Relaxed surfaces of Cu2Mo4O13 (P-1)

Miller indices refer to the conventional cell with roughly a = 4.1 Å, b = 8.2 Å, c = 16.8 Å, alpha = 78.0°, beta = 104.4°, gamma = 90.4°. A slab's termination, or an adsorbate's site, needn't be the most stable one. Unless it was free, the lattice is the bulk crystal's, which may come from another functional.

A (10-2) slab (8 Cu, 16 Mo and 52 O atoms), relaxed in r2SCAN with the first 26 atoms held:
76
Lattice="8.2199 0 0 3.4274 16.3854 0 0 0 23.1649" pbc="T T F"
O 8.355 6.45 8.913
O 2.959 6.732 8.926
O 10.276 14.965 8.931
Mo 4.501 7.969 9.047
O 4.792 14.518 9.016
O 7.614 14.703 9.146
Mo 8.693 16.065 9.058
O 5.471 6.445 9.173
O 2.786 2.711 9.972
O 7.925 2.952 10.029
O 7.086 10.865 9.971
Cu 7.161 5.768 10.113
O 10.162 11.119 10.067
O 9.62 8.188 10.598
Cu 4.401 13.539 10.552
O 3.638 16.354 10.636
O 5.349 0.21 10.693
O 4.477 8.442 10.693
O 3.949 4.603 11.519
O 6.091 12.862 11.492
Mo 2.87 3.242 11.607
O 6.771 4.789 11.648
Mo 7.062 11.338 11.618
O 1.287 4.341 11.734
O 8.604 12.575 11.739
O 3.208 12.857 11.752
O 7.196 9.759 5.86
O 2.86 1.828 5.962
O 9.655 7.096 6.608
O 3.682 15.34 6.65
O 6.205 11.763 7.449
Mo 7.116 10.189 7.464
Mo 2.886 2.249 7.577
O 1.221 3.303 7.642
O 3.916 3.655 7.647
O 6.713 3.654 7.708
O 8.689 11.542 7.672
O 3.237 11.759 7.724
O 5.751 9.035 8.138
Cu 4.754 12.81 8.105
O 4.18 0.896 8.181
O 6.976 0.897 8.232
Mo 9.61 7.468 8.241
O 8.676 9.208 8.214
O 1.269 0.958 8.282
Cu 5.24 4.803 8.288
O 2.935 9.062 8.25
Cu 7.194 13.13 8.323
Mo 3.674 15.778 8.271
Mo 7.905 2.576 8.363
Mo 10.205 10.755 8.403
Mo 0.23 0.345 12.302
Cu 4.371 6.175 12.342
Mo 9.578 8.552 12.262
O 1.16 2.023 12.433
O 6.866 1.964 12.382
Mo 7.889 3.529 12.394
O 8.627 10.244 12.415
Mo 10.172 11.839 12.424
Cu 6.323 14.503 12.377
O 3.955 2.026 12.484
O 2.886 10.1 12.451
O 5.811 10.272 12.527
Cu 6.809 6.497 12.56
O 8.328 7.545 12.941
O 2.875 7.766 12.993
O 4.85 15.653 12.957
O 7.647 15.652 13.018
O 10.342 16.004 13.023
Mo 5.249 0.673 13.088
O 5.357 7.544 13.216
Mo 4.446 9.117 13.201
O 7.881 3.967 14.014
O 10.127 12.211 14.058
O 5.275 1.093 14.703
O 4.366 9.547 14.805
